Relaxed crystal structures

AgBi3 (Imm2), relaxed in r2SCAN+D4:
{"group": "Imm2", "cell": {"a": 3.358, "b": 12.63, "c": 5.466}, "sites": [["Ag", "2a", 0, 0, 0], ["Bi", "2b", 0, 0.5, 0.0342], ["Bi", "4d", 0, 0.312, 0.642]]}

Hf4Bi3Te (Pmmn), relaxed in r2SCAN+D4:
{"group": "Pmmn", "origin": 2, "cell": {"a": 5.328, "b": 10.671, "c": 7.421}, "sites": [["Hf", "2a", 0.25, 0.25, 0.1172], ["Hf", "2b", 0.25, 0.75, 0.121], ["Hf", "4e", 0.25, 0.5012, 0.8846], ["Bi", "2a", 0.25, 0.25, 0.6978], ["Bi", "4e", 0.25, 0.5006, 0.3044], ["Te", "2b", 0.25, 0.75, 0.7202]]}

PtBi2 (P31m), relaxed in r2SCAN+D4:
{"group": "P31m", "cell": {"a": 6.609, "c": 6.228}, "sites": [["Pt", "3c", 0.2661, 0, 0], ["Bi", "1a", 0, 0, 0.3365], ["Bi", "2b", "1/3", "2/3", 0.2171], ["Bi", "3c", 0.6128, 0, 0.7299]]}

AgBi2 (P31m), relaxed in r2SCAN+D4:
{"group": "P31m", "cell": {"a": 7.173, "c": 5.453}, "sites": [["Ag", "3c", 0.2405, 0, 0], ["Bi", "1a", 0, 0, 0.4538], ["Bi", "2b", "1/3", "2/3", 0.2162], ["Bi", "3c", 0.5947, 0, 0.6913]]}

PtBi2 (P31m), relaxed in rev-vdW-DF2:
{"group": "P31m", "cell": {"a": 6.635, "c": 6.227}, "sites": [["Pt", "3c", 0.2627, 0, 0], ["Bi", "1a", 0, 0, 0.3441], ["Bi", "2b", "1/3", "2/3", 0.2185], ["Bi", "3c", 0.6102, 0, 0.7267]]}

BiTe (P-3m1), relaxed in r2SCAN+D4:
{"group": "P-3m1", "cell": {"a": 4.427, "c": 24.96}, "sites": [["Bi", "2c", 0, 0, 0.1283], ["Bi", "2d", "1/3", "2/3", 0.2906], ["Bi", "2d", "1/3", "2/3", 0.5331], ["Te", "2c", 0, 0, 0.3591], ["Te", "2d", "1/3", "2/3", 0.0605], ["Te", "2d", "1/3", "2/3", 0.7902]]}

Bi3Te4 (R-3m), relaxed in r2SCAN+D4:
{"group": "R-3m", "cell": {"a": 4.592, "c": 40.023}, "sites": [["Bi", "3a", 0, 0, 0], ["Bi", "6c", 0, 0, 0.4272], ["Te", "6c", 0, 0, 0.1324], ["Te", "6c", 0, 0, 0.2898]]}

BiAs (R3m), relaxed in r2SCAN+D4:
{"group": "R3m", "cell": {"a": 4.182, "c": 11.096}, "sites": [["Bi", "3a", 0, 0, 0], ["As", "3a", 0, 0, 0.4634]]}

CdBi (C2/m), relaxed in r2SCAN+D4:
{"group": "C2/m", "cell": {"a": 9.106, "b": 3.4, "c": 8.579, "beta": 119.94}, "sites": [["Cd", "4i", 0.0854, 0, 0.3927], ["Bi", "4i", 0.2941, 0, 0.8196]]}

Au3Bi5Sb (P31m), relaxed in r2SCAN+D4:
{"group": "P31m", "cell": {"a": 7.38, "c": 5.258}, "sites": [["Au", "3c", 0.3263, 0, 0], ["Bi", "2b", "1/3", "2/3", 0.2677], ["Bi", "3c", 0.6611, 0, 0.7214], ["Sb", "1a", 0, 0, 0.2575]]}

AuBi2 (P-3m1), relaxed in r2SCAN+D4:
{"group": "P-3m1", "cell": {"a": 4.282, "c": 5.299}, "sites": [["Au", "1a", 0, 0, 0], ["Bi", "2d", "1/3", "2/3", 0.271]]}

Pt2Bi3Te (P-3m1), relaxed in r2SCAN+D4:
{"group": "P-3m1", "cell": {"a": 8.144, "c": 5.554}, "sites": [["Pt", "1a", 0, 0, 0], ["Pt", "3e", 0.5, 0, 0], ["Bi", "6i", 0.1635, 0.8365, 0.2679], ["Te", "2d", "1/3", "2/3", 0.7791]]}

HfBi2 (P-3m1), relaxed in r2SCAN+D4:
{"group": "P-3m1", "cell": {"a": 3.357, "c": 8.873}, "sites": [["Hf", "1a", 0, 0, 0], ["Bi", "2d", "1/3", "2/3", 0.2786]]}
